Relaxed structures from a DFT study of the Rh adatom on Rh/Si-terminated B20 RhSi(100)

They can include metastable forms and reference structures, such as a clean host or a free molecule. Learned potentials proposed many of the starting structures, and made any amorphous part.

A slab (Rh41Si40), relaxed in r2SCAN with the first 30 atoms held:
81
Lattice="4.6829 -9.3657 0 9.3657 4.6829 0 0 0 23" pbc="T T F"
Rh 5.397 -8.651 6.5
Si 6.285 -6.284 6.525
Rh 5.397 -3.968 6.5
Rh 10.08 -3.968 6.5
Si 1.602 -1.602 6.525
Si 6.285 -1.602 6.525
Si 10.967 -1.602 6.525
Rh 5.397 0.715 6.5
Rh 10.08 0.715 6.5
Si 6.285 3.081 6.525
Rh 3.968 -6.31 7.412
Rh 8.651 -6.31 7.412
Si 3.081 -3.943 7.387
Si 7.764 -3.943 7.387
Si 12.447 -3.943 7.387
Rh 3.968 -1.627 7.412
Rh 8.651 -1.627 7.412
Si 3.081 0.74 7.387
Si 7.764 0.74 7.387
Rh 8.651 3.056 7.412
Rh 6.31 -5.397 8.841
Rh 10.992 -5.397 8.841
Rh 1.627 -0.715 8.841
Rh 6.31 -0.715 8.841
Rh 10.992 -0.715 8.841
Si 5.423 -7.764 8.867
Si 5.423 -3.081 8.867
Si 10.105 -3.081 8.867
Si 5.423 1.602 8.867
Si 10.105 1.602 8.867
Rh 7.713 -7.75 9.741
Si 3.956 -5.417 9.67
Si 8.626 -5.44 9.689
Rh 3.038 -3.065 9.712
Rh 7.74 -3.076 9.708
Rh 12.424 -3.075 9.722
Si 3.945 -0.715 9.679
Si 8.634 -0.733 9.674
Rh 7.724 1.631 9.738
Si 8.64 3.963 9.688
Rh 5.382 -3.925 11.145
Rh 5.428 -8.619 11.234
Si 6.278 -6.25 11.225
Rh 10.085 -3.972 11.172
Si 6.284 -1.593 11.174
Si 10.989 -1.588 11.164
Rh 5.344 0.749 11.198
Rh 10.088 0.774 11.17
Si 6.24 3.08 11.23
Si 1.609 -1.531 11.254
Rh 3.922 -1.626 11.947
Rh 3.957 -6.285 12.001
Rh 8.585 -6.266 12.032
Si 3.079 -3.923 12.023
Si 7.743 -3.901 12.045
Rh 8.731 -1.633 11.965
Si 7.8 0.82 12.033
Rh 8.645 3.128 12.03
Si 12.424 -3.949 12.063
Si 3.106 0.681 12.271
Rh 6.532 -0.656 13.347
Rh 10.978 -0.721 13.44
Rh 10.868 -5.458 13.52
Rh 6.176 -5.247 13.49
Si 5.403 -7.667 13.62
Si 10.115 -3.106 13.607
Si 10.118 1.531 13.582
Si 5.386 -2.837 13.662
Rh 1.448 -0.727 13.714
Si 5.435 1.504 13.769
Si 8.514 -5.273 14.248
Si 8.704 -0.64 14.237
Si 3.885 -5.378 14.287
Rh 3.045 -3.137 14.34
Rh 12.427 -3.066 14.294
Rh 7.818 -2.996 14.268
Rh 4.12 -0.503 14.345
Rh 7.872 1.678 14.317
Si 8.49 4.059 14.302
Rh 7.624 -7.518 14.351
Si 2.578 -1.274 15.756
